Relaxed point defects in Ru4SeS7 (Pm)

Each is one defect in a periodic cell, named by the atoms that it adds and removes. Nearby atoms may have rearranged, and its site needn't be the most stable one. Unless it was free, the lattice is the bulk crystal's, which may come from another functional.

One interstitial Se atom (Ru24S42Se7, charge -1, atomic moments summing to 0.8 μB), loosely relaxed in r2SCAN:
73
Lattice="-4.6349 7.2033 -5.7206 -4.6349 -7.2033 -5.7206 -4.5654 0 11.3609" pbc="T T T"
Se -8.33 -0.003 -9.286
S -10.258 -0.022 -7.907
S -8.22 1.739 -6.681
S -7.859 -1.797 -6.408
Ru -9.347 -0.041 -5.785
Se -6.923 3.33 -5.733
S -6.022 -5.404 -5.065
S -6.016 -1.795 -5.069
S -5.791 5.439 -4.889
S -5.67 1.732 -4.793
S -8.313 -3.595 -3.57
S -3.692 -3.593 -3.592
Se -8.33 0.048 -3.595
Se -3.675 -0.01 -3.551
S -8.373 3.594 -3.554
S -3.584 3.618 -3.483
Ru -6.927 -5.379 -2.893
Ru -6.926 -1.81 -2.896
Ru -6.87 1.819 -2.777
Ru -6.877 5.369 -2.819
S -5.602 -3.586 -2.257
S -10.189 0.021 -2.215
S -5.606 0.003 -2.175
S -5.496 3.608 -2.146
S -3.458 -1.745 -0.863
S -7.869 -5.4 -0.736
S -7.864 -1.779 -0.736
S -7.847 1.841 -0.707
S -3.222 1.819 -0.69
S -7.851 5.381 -0.717
Ru -4.856 -3.571 -0.136
Ru -9.24 0.03 -0.092
Ru -4.693 0.043 -0.073
Ru -9.22 -3.593 -0.049
Ru -9.22 3.608 -0.047
Ru -4.606 3.607 -0.014
S -6.086 -5.422 0.621
S -10.578 -1.775 0.619
S -6.071 -1.764 0.626
S -10.591 1.818 0.599
S -6.003 1.827 0.656
S -6.009 5.374 0.653
S -8.289 -3.592 2.128
Se -8.304 0.026 2.123
Se -3.694 -0.032 2.123
S -8.256 3.616 2.119
Ru -11.528 1.824 2.696
Ru -6.907 -5.364 2.809
Ru -11.474 -1.813 2.815
Ru -6.904 -1.823 2.82
Ru -6.85 1.841 2.825
Ru -6.853 5.389 2.835
S -10.075 -3.597 3.47
S -5.493 -3.595 3.511
S -10.166 0.04 3.492
S -5.55 -0.009 3.506
S -10.013 3.595 3.466
S -5.461 3.612 3.5
S -7.804 -5.365 4.958
S -7.801 -1.827 4.954
S -7.72 1.805 4.982
S -7.74 5.443 4.98
Ru -9.171 -7.166 5.602
Ru -9.193 -3.597 5.63
Ru -9.15 -0.037 5.593
Ru -4.603 -0.016 5.631
Ru -8.936 3.638 5.756
S -5.963 -1.819 6.329
S -5.939 1.782 6.34
Se -3.671 -0.007 7.845
Ru -6.886 -1.831 8.464
Ru -6.84 1.829 8.528
S -5.533 -0.026 9.218

One interstitial Se atom (Ru24S42Se7, charge -3, atomic moments summing to 0.8 μB), loosely relaxed in r2SCAN:
73
Lattice="-4.6349 7.2033 -5.7206 -4.6349 -7.2033 -5.7206 -4.5654 0 11.3609" pbc="T T T"
Se -8.344 0.041 -9.301
Ru -6.91 1.919 -8.388
S -10.209 -0.023 -7.898
S -7.866 -1.793 -6.419
S -7.856 1.761 -6.348
Ru -9.249 -0.024 -5.765
Ru -4.754 -3.557 -5.731
Ru -4.648 0.004 -5.734
Ru -4.654 3.586 -5.679
S -6.107 -5.393 -5.057
S -6.027 -1.783 -5.034
S -6.008 1.783 -4.997
S -6.052 5.364 -5.037
Se -8.29 -0.044 -3.572
S -8.298 -3.613 -3.548
S -3.779 -3.609 -3.474
Se -3.728 -0.005 -3.534
S -8.287 3.573 -3.527
S -3.688 3.628 -3.52
Ru -6.927 -5.395 -2.865
Ru -6.86 -1.869 -2.862
Ru -6.91 5.343 -2.862
Ru -2.302 -1.826 -2.831
Ru -6.898 1.812 -2.828
Ru -2.319 1.838 -2.846
S -5.483 -3.646 -2.163
S -10.138 -0.058 -2.192
S -5.586 -0.022 -2.152
S -5.509 3.587 -2.165
S -7.79 -5.455 -0.72
S -7.655 -1.944 -0.693
S -3.239 -1.846 -0.672
S -7.866 1.769 -0.676
S -3.273 1.816 -0.692
S -7.782 5.412 -0.712
Ru -8.981 -0.208 -0.101
Ru -0.262 -0.022 -0.097
Ru -9.111 -3.715 -0.018
Ru -4.56 -3.656 0.033
Ru -4.636 -0.029 -0.046
Ru -4.608 3.601 -0.013
Ru -9.102 3.656 0.014
Se -11.134 0.517 0.15
S -5.94 -5.448 0.679
S -10.378 -1.974 0.746
S -5.924 -1.886 0.674
S -5.98 1.794 0.664
S -5.966 5.393 0.661
S -10.819 2.53 0.835
S -8.222 -3.623 2.124
Se -8.251 -0.016 2.129
Se -3.684 -0.026 2.154
S -8.224 3.613 2.155
Ru -6.903 -5.367 2.772
Ru -11.451 -1.839 2.844
Ru -6.869 1.831 2.845
Ru -6.885 5.358 2.812
Ru -6.86 -1.858 2.851
S -10.154 -3.594 3.501
S -5.46 -3.638 3.537
S -10.15 0.032 3.506
S -5.551 -0.012 3.529
S -5.45 3.592 3.537
S -10.11 3.631 3.566
S -8.276 -5.358 4.666
S -7.965 5.425 4.905
S -7.839 -1.816 4.971
S -7.806 1.824 4.992
Ru -4.601 -0.013 5.64
S -5.953 -1.778 6.36
S -5.955 1.78 6.352
Se -3.661 -0.025 7.83
S -5.629 -0.019 9.186

One interstitial S atom (Ru24S43Se6, charge +2), loosely relaxed in r2SCAN:
73
Lattice="-4.6349 7.2033 -5.7206 -4.6349 -7.2033 -5.7206 -4.5654 0 11.3609" pbc="T T T"
Se -8.37 0.056 -9.309
Ru -6.963 -1.832 -8.565
S -10.298 0.058 -7.943
S -7.641 -0.724 -6.554
S -7.533 -2.702 -6.426
S -7.881 1.977 -6.431
Ru -9.4 0.167 -5.829
S -6.023 -5.389 -5.056
S -6.034 1.819 -5.061
S -6.041 5.415 -5.074
S -5.761 -1.831 -4.888
Se -8.376 0.048 -3.59
S -8.332 3.635 -3.57
S -3.716 3.596 -3.56
S -8.362 -3.601 -3.545
S -3.652 -3.592 -3.529
Se -3.694 0.028 -3.54
Ru -6.932 -5.339 -2.89
Ru -6.894 -1.812 -2.914
Ru -6.92 1.853 -2.888
Ru -6.922 5.396 -2.883
S -5.514 -3.58 -2.204
S -10.211 0.028 -2.226
S -5.598 0.021 -2.198
S -5.543 3.607 -2.211
S -7.87 -5.334 -0.731
S -7.86 -1.783 -0.734
S -3.222 -1.78 -0.703
S -3.242 1.743 -0.707
S -7.865 1.826 -0.74
S -7.832 5.417 -0.727
Ru -9.248 -3.57 -0.06
Ru -9.265 0.022 -0.112
Ru -4.668 -0.009 -0.076
Ru -9.214 3.623 -0.06
Ru -4.642 -3.519 -0.034
Ru -4.671 3.515 -0.031
S -6.105 -5.28 0.636
S -10.642 -1.775 0.585
S -6.037 -1.774 0.618
S -10.611 1.821 0.593
S -6.082 1.755 0.622
S -6.001 5.425 0.587
S -8.28 -3.569 2.112
Se -8.284 0.023 2.086
Se -3.72 0.019 2.133
S -8.282 3.627 2.12
Ru -6.895 -5.335 2.809
Ru -6.876 -1.805 2.81
Ru -11.489 1.865 2.775
Ru -6.887 1.861 2.818
Ru -6.884 5.398 2.81
S -9.978 -3.623 3.417
S -10.081 0.045 3.426
S -5.472 -3.574 3.487
S -5.562 0.024 3.504
S -10.068 3.625 3.453
S -5.498 3.626 3.493
S -7.777 -5.396 4.97
S -7.741 -1.794 4.984
S -7.797 1.849 4.971
S -7.829 5.41 4.953
Ru -9.178 -0.008 5.612
Ru -4.611 0.031 5.622
Ru -9.2 3.615 5.636
Ru -9.096 -3.593 5.674
S -5.954 -1.783 6.325
S -5.984 1.821 6.316
Se -3.668 0.028 7.826
Ru -6.852 -1.814 8.51
Ru -6.856 1.843 8.496
S -5.527 0.018 9.186
Ru -4.585 0.015 11.308

One interstitial S atom (Ru24S43Se6, charge +4), loosely relaxed in r2SCAN:
73
Lattice="-4.6349 7.2033 -5.7206 -4.6349 -7.2033 -5.7206 -4.5654 0 11.3609" pbc="T T T"
Se -8.291 -0.058 -9.241
Ru -6.976 1.932 -8.582
Ru -7.041 -2.213 -8.527
S -10.201 -0.021 -7.916
S -7.93 -1.892 -6.374
S -7.912 1.828 -6.419
Ru -9.283 -0.008 -5.796
Ru -4.708 0.012 -5.775
Ru -4.623 -3.62 -5.707
Ru -4.693 3.599 -5.728
S -6.113 1.808 -5.069
S -6.073 5.411 -5.071
S -6.022 -5.405 -5.045
S -6.058 -1.85 -5.009
Se -8.362 -0.01 -3.575
S -3.936 3.511 -3.602
S -8.345 3.616 -3.562
S -8.325 -3.602 -3.541
S -3.774 -3.533 -3.53
Se -3.758 0.048 -3.541
Ru -6.886 -5.366 -2.883
Ru -6.916 -1.821 -2.864
Ru -6.964 1.829 -2.865
Ru -6.922 5.378 -2.872
Ru -2.327 -1.764 -2.846
Ru -2.33 1.985 -2.845
S -5.518 -3.585 -2.191
S -10.215 -0.006 -2.212
S -5.624 0.024 -2.172
S -5.599 3.579 -2.164
S -7.807 -5.381 -0.719
S -7.834 -1.798 -0.716
S -3.244 -1.785 -0.69
S -7.874 1.831 -0.73
S -3.24 1.85 -0.666
S -7.838 5.416 -0.713
Ru -9.194 -3.588 -0.053
Ru -9.248 0.014 -0.076
Ru -4.647 0.016 -0.072
Ru -9.215 3.616 -0.059
Ru -4.623 -3.593 -0.027
Ru -0.026 -0.007 -0.024
Ru -4.644 3.599 -0.002
S -6.008 -5.408 0.624
S -10.659 -1.889 0.592
S -5.988 -1.796 0.619
S -10.643 1.844 0.569
S -6.004 1.816 0.616
S -6.042 5.411 0.637
Se -8.077 0.065 1.948
S -8.23 -3.593 2.099
Se -3.678 0.017 2.135
S -8.292 3.626 2.109
Ru -6.881 -5.365 2.813
Ru -6.842 -1.798 2.805
Ru -6.816 1.875 2.809
Ru -6.919 5.386 2.829
S -9.989 -3.783 3.535
S -5.463 -3.595 3.48
S -5.508 0.029 3.499
S -9.877 0.831 3.471
S -5.452 3.648 3.494
S -10.117 3.717 3.453
S -9.898 -1.135 3.604
S -7.781 -5.4 4.986
S -7.69 -1.816 5.044
S -7.72 1.893 4.997
S -7.826 5.378 4.979
Ru -4.607 0.024 5.63
S -5.97 -1.775 6.337
S -5.97 1.847 6.319
Se -3.689 0.033 7.841
S -5.573 0.036 9.213

One interstitial S atom (Ru24S43Se6, charge -2), loosely relaxed in r2SCAN:
73
Lattice="-4.6349 7.2033 -5.7206 -4.6349 -7.2033 -5.7206 -4.5654 0 11.3609" pbc="T T T"
Se -8.424 0.007 -9.277
Ru -6.908 1.847 -8.473
S -10.249 -0.021 -7.883
S -7.89 -1.796 -6.43
S -7.88 1.788 -6.4
Ru -9.27 -0.011 -5.773
Ru -4.703 -3.58 -5.705
Ru -4.665 -0.013 -5.748
Ru -4.686 3.559 -5.716
S -6.099 -5.398 -5.05
S -6.083 5.343 -5.059
S -6.034 -1.793 -5.038
S -6.015 1.778 -5.033
S -8.311 -3.596 -3.558
Se -8.311 -0.014 -3.58
Se -3.723 -0.011 -3.557
S -8.304 3.577 -3.559
S -3.694 3.632 -3.554
S -3.703 -3.639 -3.534
Ru -6.947 -5.38 -2.873
Ru -6.881 -1.847 -2.869
Ru -6.884 1.825 -2.862
Ru -2.325 1.837 -2.859
Ru -6.935 5.348 -2.881
S -5.508 -3.636 -2.189
S -10.131 0 -2.212
S -5.584 -0.011 -2.177
S -5.501 3.602 -2.197
S -7.858 -5.415 -0.746
S -7.784 -1.848 -0.722
S -3.268 -1.836 -0.709
S -7.77 1.817 -0.718
S -3.27 1.827 -0.708
S -7.837 5.411 -0.734
Ru -4.645 -0.012 -0.064
Ru -0.278 -0.035 -0.11
S -11.594 0.543 -0.052
Ru -9.159 -3.648 -0.042
Ru -4.604 -3.633 -0.019
Ru -9.009 -0.034 -0.031
Ru -9.147 3.621 -0.049
Ru -4.608 3.611 -0.022
S -5.973 -5.427 0.635
S -5.969 -1.844 0.652
S -5.966 1.816 0.658
S -5.974 5.393 0.658
S -10.389 -1.845 0.753
S -10.277 1.852 0.857
S -8.236 -3.597 2.096
Se -3.699 -0.013 2.139
S -8.239 3.621 2.133
Se -8.22 -0.03 2.164
Ru -6.901 -5.353 2.734
Ru -6.861 -1.858 2.841
Ru -11.467 -1.82 2.834
Ru -6.872 1.84 2.84
Ru -6.908 5.379 2.79
S -10.155 -3.585 3.49
S -5.47 -3.642 3.51
S -10.174 -0.007 3.515
S -5.564 -0.01 3.519
S -10.124 3.603 3.508
S -5.49 3.622 3.532
S -8.152 -5.333 4.724
S -8.028 5.381 4.849
S -7.827 -1.83 4.977
S -7.823 1.815 4.979
Ru -4.625 -0.014 5.625
S -5.976 -1.837 6.328
S -5.971 1.802 6.335
Se -3.674 -0.007 7.805
Ru -6.879 -1.851 8.499
S -5.633 -0.024 9.15

One interstitial S atom (Ru24S43Se6, charge -4), loosely relaxed in r2SCAN:
73
Lattice="-4.6349 7.2033 -5.7206 -4.6349 -7.2033 -5.7206 -4.5654 0 11.3609" pbc="T T T"
Se -8.331 0.022 -9.271
Ru -6.955 -1.835 -8.567
S -10.231 -0.016 -7.878
S -7.922 -1.802 -6.433
S -7.879 1.822 -6.422
Ru -4.833 -3.615 -5.779
Ru -9.279 -0.006 -5.773
Ru -4.793 0.041 -5.771
Ru -4.608 3.606 -5.688
S -6.076 -1.812 -5.05
S -6.023 -5.421 -5.032
S -6.014 1.83 -5.014
S -6.002 5.371 -4.989
S -8.276 -3.622 -3.562
Se -8.31 -0.02 -3.571
S -3.683 -3.561 -3.544
Se -3.763 -0.019 -3.533
S -8.278 3.559 -3.547
S -3.692 3.593 -3.527
Ru -6.908 -5.392 -2.865
Ru -6.911 -1.864 -2.867
Ru -6.864 1.797 -2.855
Ru -2.307 1.83 -2.844
Ru -6.892 5.346 -2.824
Ru -2.266 -1.757 -2.666
S -5.466 -3.623 -2.193
S -10.196 -0.009 -2.17
S -5.513 3.573 -2.153
S -5.574 -0.044 -2.149
S -7.794 -5.381 -0.72
S -7.815 -1.867 -0.744
S -7.673 1.695 -0.692
S -3.249 1.769 -0.687
S -7.89 5.344 -0.683
S -3.225 -1.851 -0.63
Ru -9.171 -0.111 -0.074
Ru -9.198 -3.621 -0.043
Ru -4.577 -3.623 0.003
Ru -4.599 -0.053 -0.015
Ru -0.047 -0.016 -0.005
Ru -9 3.395 -0.02
Ru -4.593 3.569 -0.009
S -10.579 -1.842 0.635
S -5.959 -5.404 0.664
S -5.931 -1.858 0.69
S -10.403 1.644 0.735
S -5.923 1.732 0.676
S -5.969 5.37 0.672
S -8.243 -3.617 2.1
Se -8.262 -0.023 2.11
S -8.22 3.573 2.141
Se -3.671 -0.032 2.179
Ru -6.903 -5.371 2.814
Ru -6.9 -1.842 2.779
Ru -11.456 1.835 2.834
Ru -6.875 1.81 2.847
Ru -6.856 5.355 2.842
S -5.418 -3.661 3.512
S -10.192 -3.625 3.481
S -10.231 0.014 3.5
S -10.082 3.621 3.511
S -5.48 3.575 3.526
S -5.567 -0.034 3.552
S -8.255 -1.76 4.692
S -7.946 -5.369 4.91
S -7.847 1.805 4.971
S -7.822 5.398 4.978
Ru -4.518 0.041 5.671
S -6.393 -3.02 5.906
S -5.935 1.825 6.364
S -6.182 -1.156 6.535
Se -3.623 -0.001 7.861
S -5.554 0.03 9.28

One interstitial S atom (Ru24S43Se6, charge +1, atomic moments summing to 0.8 μB), loosely relaxed in r2SCAN:
73
Lattice="-4.6349 7.2033 -5.7206 -4.6349 -7.2033 -5.7206 -4.5654 0 11.3609" pbc="T T T"
Se -8.373 0.055 -9.318
Ru -6.976 -1.819 -8.606
S -10.293 0.062 -7.945
S -7.638 -0.767 -6.55
S -7.544 -2.707 -6.435
S -7.883 1.968 -6.434
Ru -9.4 0.169 -5.833
S -6.018 -5.388 -5.056
S -6.025 1.828 -5.063
S -6.042 5.413 -5.076
S -5.691 -1.82 -4.815
Se -8.37 0.031 -3.595
S -8.332 3.638 -3.565
S -3.716 3.604 -3.568
S -8.356 -3.589 -3.549
S -3.648 -3.596 -3.529
Se -3.689 0.034 -3.541
Ru -6.93 -5.336 -2.89
Ru -6.894 -1.813 -2.859
Ru -6.927 1.849 -2.893
Ru -6.921 5.399 -2.883
S -5.516 -3.582 -2.187
S -10.21 0.03 -2.232
S -5.601 0.024 -2.191
S -5.549 3.601 -2.217
S -7.871 -5.336 -0.732
S -7.871 -1.777 -0.734
S -3.225 -1.78 -0.706
S -3.248 1.737 -0.711
S -7.866 1.814 -0.739
S -7.834 5.423 -0.73
Ru -9.243 -3.569 -0.064
Ru -9.274 0.02 -0.111
Ru -4.668 -0.011 -0.076
Ru -9.206 3.622 -0.058
Ru -4.632 -3.526 -0.026
Ru -4.681 3.511 -0.05
S -6.1 -5.284 0.638
S -10.642 -1.784 0.576
S -6.039 -1.78 0.624
S -10.613 1.823 0.592
S -6.084 1.755 0.625
S -5.993 5.426 0.575
S -8.286 -3.569 2.117
Se -8.291 0.021 2.088
Se -3.719 0.021 2.131
S -8.283 3.624 2.12
Ru -6.895 -5.334 2.81
Ru -6.873 -1.804 2.815
Ru -11.49 1.866 2.776
Ru -6.891 1.859 2.818
Ru -6.885 5.398 2.796
S -9.987 -3.602 3.425
S -10.089 0.036 3.438
S -5.474 -3.574 3.493
S -5.565 0.025 3.504
S -10.073 3.625 3.453
S -5.496 3.623 3.487
S -7.827 5.417 4.941
S -7.789 -5.398 4.963
S -7.744 -1.791 4.986
S -7.805 1.849 4.964
Ru -9.158 0.026 5.614
Ru -4.62 0.032 5.624
Ru -9.193 3.622 5.631
Ru -9.083 -3.613 5.68
S -5.953 -1.787 6.323
S -5.988 1.831 6.315
Se -3.667 0.032 7.821
Ru -6.851 -1.811 8.507
Ru -6.862 1.849 8.499
S -5.53 0.02 9.181
Ru -4.596 0.013 11.303

One interstitial S atom (Ru24S43Se6, charge -1, atomic moments summing to 0.8 μB), loosely relaxed in r2SCAN:
73
Lattice="-4.6349 7.2033 -5.7206 -4.6349 -7.2033 -5.7206 -4.5654 0 11.3609" pbc="T T T"
Se -8.426 0.011 -9.274
Ru -6.905 1.853 -8.472
S -10.248 -0.023 -7.883
S -7.876 -1.798 -6.42
S -7.879 1.791 -6.396
Ru -9.274 -0.012 -5.774
Ru -4.701 -3.575 -5.707
Ru -4.663 -0.012 -5.749
Ru -4.681 3.563 -5.719
S -6.109 -5.4 -5.058
S -6.083 5.342 -5.061
S -6.043 -1.791 -5.047
S -6.03 1.777 -5.043
S -8.314 -3.597 -3.554
Se -8.316 -0.014 -3.578
Se -3.727 -0.01 -3.553
S -8.309 3.579 -3.558
S -3.712 -3.634 -3.531
S -3.702 3.627 -3.548
Ru -6.943 -5.382 -2.873
Ru -6.885 -1.845 -2.869
Ru -6.888 1.824 -2.864
Ru -2.319 1.837 -2.858
Ru -6.929 5.345 -2.881
S -5.503 -3.632 -2.193
S -10.13 0.001 -2.212
S -5.58 -0.01 -2.181
S -5.496 3.597 -2.198
S -7.837 -5.416 -0.731
S -7.787 -1.851 -0.72
S -3.257 -1.836 -0.703
S -7.759 1.816 -0.709
S -3.26 1.825 -0.702
S -7.829 5.411 -0.729
Ru -4.643 -0.013 -0.063
Ru -0.26 -0.047 -0.11
Ru -9.15 3.627 -0.051
Ru -9.167 -3.644 -0.038
Ru -4.607 -3.631 -0.018
Ru -9.027 -0.048 -0.03
S -11.585 0.569 -0.043
Ru -4.608 3.611 -0.021
S -5.985 -5.425 0.631
S -5.979 -1.841 0.647
S -5.973 1.814 0.65
S -5.987 5.395 0.646
S -10.439 -1.854 0.716
S -10.271 1.866 0.866
S -8.26 -3.598 2.107
Se -3.704 -0.019 2.143
S -8.242 3.622 2.14
Se -8.233 -0.029 2.167
Ru -6.914 -5.348 2.736
Ru -6.868 -1.859 2.84
Ru -11.475 -1.825 2.825
Ru -6.877 1.838 2.836
Ru -6.899 5.375 2.798
S -10.142 -3.584 3.472
S -5.465 -3.639 3.506
S -10.169 -0.008 3.511
S -5.558 -0.009 3.516
S -10.115 3.602 3.504
S -5.475 3.615 3.517
S -8.152 -5.327 4.728
S -7.989 5.367 4.874
S -7.82 -1.829 4.981
S -7.814 1.814 4.979
Ru -4.621 -0.013 5.623
S -5.979 -1.83 6.326
S -5.977 1.798 6.332
Se -3.678 -0.012 7.811
Ru -6.875 -1.852 8.501
S -5.621 -0.024 9.151

One interstitial S atom (Ru24S43Se6, charge -3, atomic moments summing to 0.8 μB), loosely relaxed in r2SCAN:
73
Lattice="-4.6349 7.2033 -5.7206 -4.6349 -7.2033 -5.7206 -4.5654 0 11.3609" pbc="T T T"
Se -8.341 0.021 -9.261
Ru -6.944 -1.828 -8.566
S -10.223 -0.014 -7.882
S -7.906 -1.811 -6.419
S -7.866 1.828 -6.41
Ru -4.821 -3.622 -5.777
Ru -9.274 -0.007 -5.777
Ru -4.787 0.046 -5.766
Ru -4.607 3.606 -5.684
S -6.096 -1.81 -5.064
S -6.032 -5.42 -5.041
S -6.023 1.833 -5.022
S -6.012 5.371 -4.999
S -8.291 -3.622 -3.556
Se -8.319 -0.018 -3.565
S -3.686 -3.561 -3.548
Se -3.763 -0.018 -3.529
S -8.285 3.558 -3.545
S -3.698 3.6 -3.516
Ru -6.912 -5.392 -2.869
Ru -6.915 -1.861 -2.869
Ru -6.869 1.795 -2.857
Ru -6.888 5.344 -2.825
Ru -2.256 -1.753 -2.673
S -5.469 -3.624 -2.196
S -10.183 -0.011 -2.177
S -5.572 -0.043 -2.151
S -5.502 3.568 -2.162
S -7.788 -5.383 -0.716
S -7.797 -1.869 -0.727
S -7.667 1.691 -0.689
S -3.238 1.776 -0.683
S -7.863 5.345 -0.673
S -3.221 -1.859 -0.634
Ru -9.171 -0.111 -0.075
Ru -9.201 -3.622 -0.044
Ru -4.588 -3.626 0.004
Ru -4.593 -0.056 -0.018
Ru -0.052 -0.016 -0.007
Ru -8.992 3.393 -0.017
Ru -4.602 3.571 -0.006
S -10.593 -1.838 0.625
S -5.973 -5.408 0.659
S -5.944 -1.856 0.684
S -10.416 1.647 0.727
S -5.929 1.725 0.672
S -5.986 5.381 0.659
S -8.264 -3.621 2.11
Se -8.274 -0.022 2.119
S -8.229 3.572 2.148
Se -3.674 -0.035 2.181
Ru -6.894 -5.372 2.812
Ru -6.911 -1.841 2.781
Ru -11.463 1.829 2.837
Ru -6.872 1.81 2.85
Ru -6.865 5.358 2.842
S -5.412 -3.659 3.518
S -10.175 -3.618 3.474
S -10.224 0.02 3.5
S -5.555 -0.036 3.543
S -10.068 3.618 3.507
S -5.468 3.58 3.514
S -8.257 -1.753 4.691
S -7.941 -5.383 4.916
S -7.835 1.809 4.976
S -7.808 5.396 4.988
Ru -4.523 0.042 5.665
S -6.385 -3.032 5.916
S -5.953 1.826 6.352
S -6.184 -1.161 6.532
Se -3.633 0.001 7.867
Ru -6.867 1.835 8.517
S -5.547 0.029 9.278

Ru in place of one Se atom (Ru25S42Se5, charge +2), loosely relaxed in r2SCAN:
72
Lattice="-4.6349 7.2033 -5.7206 -4.6349 -7.2033 -5.7206 -4.5654 0 11.3609" pbc="T T T"
Ru -8.377 -0.001 -9.177
Ru -6.987 1.804 -8.614
S -10.201 0.006 -7.933
S -7.837 -1.829 -6.403
S -7.836 1.845 -6.404
Ru -9.237 0.007 -5.788
S -6.003 -5.384 -5.058
S -6.012 -1.81 -5.084
S -6.01 1.804 -5.085
S -5.996 5.37 -5.062
S -8.311 -3.599 -3.573
S -3.709 -3.605 -3.56
Se -8.31 0.004 -3.589
Se -3.703 -0.001 -3.573
S -8.308 3.607 -3.579
S -3.702 3.602 -3.562
Ru -6.898 -5.339 -2.887
Ru -6.901 -1.843 -2.896
Ru -6.899 1.852 -2.897
Ru -6.892 5.333 -2.895
S -5.481 -3.591 -2.199
S -10.174 0.002 -2.229
S -5.565 -0.001 -2.205
S -5.471 3.591 -2.203
S -7.814 -5.382 -0.723
S -7.818 -1.811 -0.733
S -3.199 -1.807 -0.707
S -7.812 1.824 -0.734
S -3.195 1.812 -0.704
S -7.819 5.393 -0.729
Ru -9.204 -3.601 -0.06
Ru -9.23 0.001 -0.108
Ru -4.611 0.001 -0.082
Ru -9.199 3.605 -0.061
Ru -4.593 -3.589 -0.028
Ru -13.767 -0.005 -0.025
Ru -4.591 3.594 -0.031
S -5.996 -5.399 0.623
S -10.604 -1.8 0.571
S -5.996 -1.796 0.618
S -10.605 1.797 0.574
S -5.989 1.792 0.62
S -5.988 5.396 0.623
S -8.267 -3.597 2.119
Se -8.295 0.001 2.102
Se -3.673 0 2.133
S -8.258 3.6 2.116
Ru -11.544 -1.796 2.737
Ru -6.868 -5.371 2.811
Ru -6.868 -1.831 2.812
Ru -6.868 1.829 2.809
Ru -6.865 5.366 2.81
S -10.183 -0.003 3.447
S -10.038 -3.613 3.458
S -5.457 -3.595 3.484
S -5.538 -0.004 3.499
S -10.031 3.605 3.455
S -5.458 3.593 3.484
S -7.763 -5.371 4.969
S -7.789 -1.808 4.962
S -7.784 1.814 4.963
S -7.766 5.378 4.968
Ru -9.179 -3.604 5.629
Ru -9.214 -0.002 5.575
Ru -4.594 0.002 5.625
Ru -9.176 3.6 5.627
S -5.968 -1.81 6.315
S -5.967 1.802 6.314
Se -3.654 -0.001 7.84
Ru -6.851 -1.855 8.503
Ru -6.851 1.848 8.502
S -5.526 -0.003 9.198

Ru in place of one Se atom (Ru25S42Se5, charge +4), loosely relaxed in r2SCAN:
72
Lattice="-4.6349 7.2033 -5.7206 -4.6349 -7.2033 -5.7206 -4.5654 0 11.3609" pbc="T T T"
Ru -8.375 -0.014 -9.178
Ru -6.994 1.792 -8.616
S -10.199 -0.016 -7.93
S -7.818 -1.824 -6.403
S -7.848 1.832 -6.401
Ru -9.239 -0.007 -5.782
S -5.991 -5.39 -5.065
S -5.998 -1.801 -5.091
S -6.03 1.801 -5.087
S -6.017 5.379 -5.058
S -8.249 -3.604 -3.598
S -3.719 -3.603 -3.555
Se -8.314 -0.012 -3.59
Se -3.706 0.017 -3.572
S -8.32 3.602 -3.582
S -3.706 3.604 -3.549
Ru -6.879 -5.35 -2.891
Ru -6.89 -1.837 -2.901
Ru -6.914 1.853 -2.896
Ru -6.917 5.328 -2.889
S -5.468 -3.589 -2.203
S -10.196 -0.043 -2.227
S -5.563 0.01 -2.207
S -5.469 3.593 -2.212
S -7.78 -5.398 -0.714
S -7.78 -1.799 -0.722
S -3.21 -1.79 -0.701
S -7.823 1.835 -0.746
S -3.174 1.804 -0.707
S -7.829 5.383 -0.734
Ru -9.172 -3.603 -0.058
Ru -9.228 -0.003 -0.11
Ru -4.617 0.013 -0.077
Ru -9.231 3.604 -0.06
Ru -4.588 -3.587 -0.028
Ru -13.763 -0.011 -0.025
Ru -4.573 3.591 -0.043
S -5.988 -5.41 0.62
S -10.594 -1.811 0.579
S -5.989 -1.786 0.617
S -10.636 1.78 0.561
S -5.991 1.841 0.599
S -5.987 5.343 0.609
S -8.257 -3.599 2.126
Se -8.272 0.049 2.1
Se -3.678 0.018 2.129
S -8.397 3.596 2.064
Ru -11.527 -1.796 2.735
Ru -6.865 -5.403 2.81
Ru -6.87 -1.797 2.811
Ru -6.87 2.038 2.803
Ru -6.864 5.158 2.813
S -10.174 0.021 3.447
S -10.023 -3.611 3.459
S -5.47 -3.593 3.477
S -5.558 0.036 3.504
S -10.098 3.612 3.488
S -5.337 3.592 3.543
S -7.77 -5.382 4.968
S -7.796 -1.794 4.962
S -7.787 1.863 4.978
S -7.765 5.332 4.991
Ru -9.174 -3.603 5.628
Ru -9.214 0.011 5.569
Ru -4.6 0 5.629
Ru -9.193 3.604 5.641
S -6.006 -1.797 6.304
S -5.956 1.812 6.321
Se -3.632 -0.048 7.842
Ru -6.866 -1.845 8.508
Ru -6.829 1.852 8.496
S -5.518 -0.021 9.195
